Tetragonal SrSc4Si2P2 from first principles

SrSc4Si2P2 was modelled from SrSc4C2P2 (P4/mmm; itself a randomly generated crystal) by replacing C by Si.

How was it computed?
The geometry is from r2SCAN (our DFT code, 500 eV cutoff) under symmetry constraints. Values from PBE (our DFT code) and the machine-learned potential PET-OMAD-S follow a separate relaxation.

Computing times, on virtual CPUs of a shared Intel Xeon (Granite Rapids) server
Method | k-points | One run
r2SCAN (our DFT code) | 8×8×4 | 53 s on 1 CPU
r2SCAN (VASP) | 8×8×4 | not given
PBE (our DFT code) | 8×8×4 | 29 s on 1 CPU
PET-OMAD-S | n/a | under 1 s on 1 CPU
One run is the wall time to compute the 9-atom cell from scratch, at fixed geometry with those k-points, plus any analysis of its bands, orbitals and charges, which differs between methods.

A machine-learned potential finds that this structure, once disturbed, distorts and gains at least 368 meV per atom. The density of states is a broadened average over interpolated bands, and can be 20% or more from the value at the Fermi level itself. The formation energy's elemental references include orthorhombic P.

What does the calculation predict?
Formation energy (eV/atom): r2SCAN gives −0.512, PBE gives −0.412, PET-OMAD-S gives −0.414
Volume per atom (Å³): r2SCAN gives 25.05, PBE gives 25.14, PET-OMAD-S gives 24.43
Density of states at E_F (states/eV per atom): r2SCAN gives 0.22, PBE gives 0.30
Highest phonon at Γ (cm⁻¹): PBE gives 591, PET-OMAD-S gives 613

It has no band gap in r2SCAN, and the states at the Fermi level are mainly Sc d.

What is known of its stability?
At 0 K, PBE finds it unstable, with imaginary vibration at the zone centre (down to 122i cm⁻¹).

Where are the atoms?
The crystal is tetragonal (P4/mmm). Its primitive cell in extended XYZ format, in Å:
9
Lattice="4.6847 0 0 0 4.6847 0 0 0 10.273" pbc="T T T"
Si 0 0 5.137
Si 0 0 0
P 2.342 2.342 1.854
P 2.342 2.342 8.419
Sc 2.342 0 0
Sc 0 0 7.682
Sc 0 0 2.591
Sc 0 2.342 0
Sr 2.342 2.342 5.137